Relaxed structures: Cmcm CaAg(111) on Pmn21 Te2SO7(110)

3 cells of CaAg(111) on 2 of Te2SO7(110), with [3-1-2] along [001]; the film is strained by −0.6% and −3.7% in the plane and +1.3% along its normal. The learned potential PET-MAD placed the film on the substrate, for up to three pairs of terminations. DFT then relaxed up to 6 Å on each side of the interface, with the rest of the substrate held and the rest of the film rigid, and the same atoms of each slab alone.

The interface (24 Ag, 24 Ca, 112 O, 16 S and 32 Te atoms), relaxed in r2SCAN+rVV10:
208
Lattice="-9.1958 0 0 -4.5979 -11.2205 0 0 0 46.08" pbc="T T F"
O -11.881 -7.364 6.63
O -7.284 -7.364 6.63
O -8.912 -9.984 7.002
O -4.314 -9.984 7.002
O -5.782 -0.673 7.274
O -1.184 -0.673 7.274
Te -8.835 -7.47 7.502
Te -4.238 -7.47 7.502
S -9.544 -10.87 7.956
S -4.947 -10.87 7.956
O -8.715 -5.572 8.136
O -4.117 -5.572 8.136
O -9.919 -3.221 8.338
O -5.322 -3.221 8.338
Te -6.987 -2.288 8.37
Te -2.389 -2.288 8.37
O -8.534 -0.36 8.788
O -3.937 -0.36 8.788
O -10.407 -10.054 8.873
O -5.809 -10.054 8.873
O -8.154 -8.132 9.393
O -3.557 -8.132 9.393
O -10.795 -6.709 9.512
O -6.197 -6.709 9.512
Te -9.289 -4.602 9.668
Te -4.691 -4.602 9.668
O -7.615 -3.673 9.668
O -3.017 -3.673 9.668
O -6.429 -1.369 9.959
O -1.831 -1.369 9.959
S -11.875 -7.261 10.314
S -7.277 -7.261 10.314
Te -11.52 -10.831 10.647
Te -6.922 -10.831 10.647
O -8.122 -6.181 10.887
O -3.525 -6.181 10.887
O -11.424 -8.142 11.386
O -6.826 -8.142 11.386
O -9.798 -10.779 11.466
O -5.2 -10.779 11.466
O -9.06 -3.217 12.266
O -4.462 -3.217 12.266
O -7.493 -0.608 12.329
O -2.895 -0.608 12.329
O -10.393 -5.15 12.752
O -5.795 -5.15 12.752
Te -9.213 -0.535 13.13
Te -4.615 -0.535 13.13
S -9.557 -4.064 13.344
S -4.959 -4.064 13.344
O -8.778 -9.988 13.743
O -4.18 -9.988 13.743
Te -11.512 -6.754 13.905
Te -6.914 -6.754 13.905
O -9.792 -7.55 14.024
O -5.194 -7.55 14.024
O -8.473 -4.679 14.127
O -3.876 -4.679 14.127
O -10.393 -3.231 14.259
O -5.795 -3.231 14.259
O -8.094 -1.275 14.961
O -3.496 -1.275 14.961
O -10.772 -11.048 15.093
O -6.175 -11.048 15.093
O -12.091 -8.177 15.196
O -7.493 -8.177 15.196
Te -9.213 -8.973 15.315
Te -4.615 -8.973 15.315
O -11.077 -5.739 15.477
O -6.479 -5.739 15.477
S -7.258 -0.442 15.876
S -2.66 -0.442 15.876
Te -6.914 -3.972 16.091
Te -2.316 -3.972 16.091
O -12.692 -10.577 16.468
O -8.094 -10.577 16.468
O -9.792 -3.899 16.892
O -5.194 -3.899 16.892
O -6.761 -1.289 16.954
O -2.163 -1.289 16.954
O -9.06 -7.498 17.716
O -4.462 -7.498 17.716
O -7.493 -4.889 17.779
O -2.895 -4.889 17.779
O -10.393 -9.431 18.202
O -5.795 -9.431 18.202
Te -9.213 -4.816 18.58
Te -4.615 -4.816 18.58
S -9.557 -8.345 18.795
S -4.959 -8.345 18.795
O -8.778 -3.048 19.194
O -4.18 -3.048 19.194
Te -11.512 -11.035 19.356
Te -6.914 -11.035 19.356
O -5.194 -0.61 19.475
O -0.596 -0.61 19.475
O -8.473 -8.96 19.578
O -3.876 -8.96 19.578
O -10.393 -7.512 19.709
O -5.795 -7.512 19.709
O -8.094 -5.556 20.412
O -3.496 -5.556 20.412
O -10.772 -4.108 20.544
O -6.175 -4.108 20.544
O -7.493 -1.238 20.647
O -2.895 -1.238 20.647
Te -9.213 -2.033 20.766
Te -4.615 -2.033 20.766
O -11.077 -10.02 20.927
O -6.479 -10.02 20.927
S -7.258 -4.723 21.327
S -2.66 -4.723 21.327
Te -11.512 -8.252 21.541
Te -6.914 -8.252 21.541
O -8.094 -3.637 21.919
O -3.496 -3.637 21.919
O -9.792 -8.18 22.342
O -5.194 -8.18 22.342
O -11.359 -5.57 22.405
O -6.761 -5.57 22.405
O -4.738 -0.623 23.067
O -7.444 -9.31 23.163
O -12.148 -9.115 23.302
O -9.353 -0.58 23.437
O -6.282 -2.3 23.84
Te -4.7 -9.061 24
O -1.222 -2.641 24.039
Te -9.033 -8.742 24.11
S -5.167 -1.353 24.246
O -8.275 -7.174 24.554
S -0.711 -1.297 24.583
O -4.433 -7.266 24.748
O -4.077 -2.168 24.841
O -5.76 -4.91 25.02
Te -2.418 -4.064 25.084
Te -7.274 -3.697 25.226
O -1.76 -0.551 25.259
O -5.605 -0.412 25.308
O -10.083 -5.173 25.441
O -8.83 -1.643 25.561
O -12.613 -9.705 25.98
O -11.007 -7.882 26.065
Te -5.196 -6.3 26.206
O -6.18 -8.874 26.374
O -8.369 -9.924 26.487
O -6.465 -2.658 26.507
O -3.628 -5.336 26.572
O -2.213 -3.073 26.625
S -11.881 -8.735 26.841
Ca -3.494 -1.137 26.867
Ca -7.31 -0.551 26.928
Te -9.273 -6.031 27.025
O -7.816 -4.7 27.033
S -7.231 -9.383 27.246
O -3.666 -7.921 27.634
O -11.16 -9.557 27.866
O -6.736 -10.511 28.131
O -7.66 -8.313 28.203
Ca -2.925 -4.138 28.457
Ca -6.492 -3.214 28.644
O -4.337 -2.508 28.552
O -7.407 -1.255 29.01
Ca -12.102 -8.524 29.724
Ca -6.934 -9.248 30.098
Ag -8.947 -0.011 30.112
Te -5.427 -6.205 30.229
Ag -9.602 -5.971 30.226
Te -10.101 -2.82 30.543
Ag -3.99 -1.601 30.524
Ag -9.669 -10.286 31.114
Ag -6.697 -1.415 31.132
Ag -2.854 -5.721 31.307
Ag -7.682 -6.699 32.277
Ag -12.266 -10.316 32.462
Ca -5.761 -4.185 32.636
Ag -3.013 -3.027 32.63
Ca -1.259 -0.535 32.675
Ca -10.364 -7.902 32.901
Ca -4.95 -7.92 33.242
Ca -9.512 -4.322 33.213
Ag -7.738 -9.301 33.443
Ca -4.941 -0.622 33.55
Ag -7.742 -1.805 33.651
Ag -3.017 -5.524 33.943
Ag -9.827 -9.434 35.535
Ag -5.229 -5.694 35.535
Ag -9.827 -1.954 35.535
Ca -12.579 -10.74 35.742
Ca -7.981 -7 35.742
Ca -3.383 -3.26 35.742
Ca -7.116 -10.778 36.389
Ca -11.714 -7.038 36.389
Ca -7.116 -3.298 36.389
Ag -5.269 -8.335 36.588
Ag -9.867 -4.595 36.588
Ag -5.269 -0.855 36.588
Ag -7.38 -8.407 38.501
Ag -2.782 -4.666 38.501
Ag -7.38 -0.926 38.501
Ca -10.124 -9.708 38.68
Ca -5.526 -5.968 38.68
Ca -0.928 -2.228 38.68
Ca -4.648 -9.75 39.296
Ca -9.246 -6.01 39.296
Ca -4.648 -2.27 39.296
Ag -7.412 -11.058 39.409
Ag -12.01 -7.318 39.409
Ag -7.412 -3.578 39.409

The strained slab of Cmcm CaAg(111) alone (24 Ag and 24 Ca atoms), relaxed in r2SCAN+rVV10:
48
Lattice="-9.1958 0 0 -4.5979 -11.2205 0 0 0 23.04" pbc="T T F"
Ca -12.714 -9.024 6.742
Ag -9.956 -7.719 6.707
Ca -8.116 -5.284 6.741
Ag -5.358 -3.978 6.707
Ca -3.518 -1.544 6.744
Ag -0.76 -0.238 6.707
Ca -7.247 -9.075 7.423
Ca -2.648 -5.335 7.426
Ca -7.247 -1.595 7.425
Ag -9.989 -10.363 7.596
Ag -5.391 -6.623 7.594
Ag -9.989 -2.883 7.595
Ag -12.09 -10.428 9.49
Ag -7.491 -6.688 9.489
Ag -2.893 -2.948 9.49
Ca -10.247 -7.983 9.705
Ca -5.648 -4.243 9.704
Ca -1.051 -0.503 9.704
Ca -4.779 -8.01 10.347
Ca -9.376 -4.27 10.347
Ca -4.779 -0.53 10.348
Ag -7.551 -9.299 10.56
Ag -2.951 -5.559 10.562
Ag -7.55 -1.818 10.561
Ag -9.635 -9.388 12.476
Ag -5.037 -5.648 12.476
Ag -9.635 -1.907 12.476
Ca -12.387 -10.694 12.683
Ca -7.789 -6.954 12.683
Ca -3.191 -3.213 12.683
Ca -6.924 -10.732 13.33
Ca -11.522 -6.992 13.33
Ca -6.924 -3.252 13.33
Ag -5.077 -8.289 13.529
Ag -9.675 -4.549 13.529
Ag -5.077 -0.809 13.529
Ag -7.188 -8.361 15.442
Ag -2.59 -4.62 15.442
Ag -7.188 -0.88 15.442
Ca -9.932 -9.662 15.621
Ca -5.334 -5.921 15.621
Ca -9.932 -2.181 15.621
Ca -4.456 -9.704 16.237
Ca -9.054 -5.964 16.237
Ca -4.456 -2.224 16.237
Ag -7.22 -11.012 16.35
Ag -11.818 -7.272 16.35
Ag -7.22 -3.532 16.35
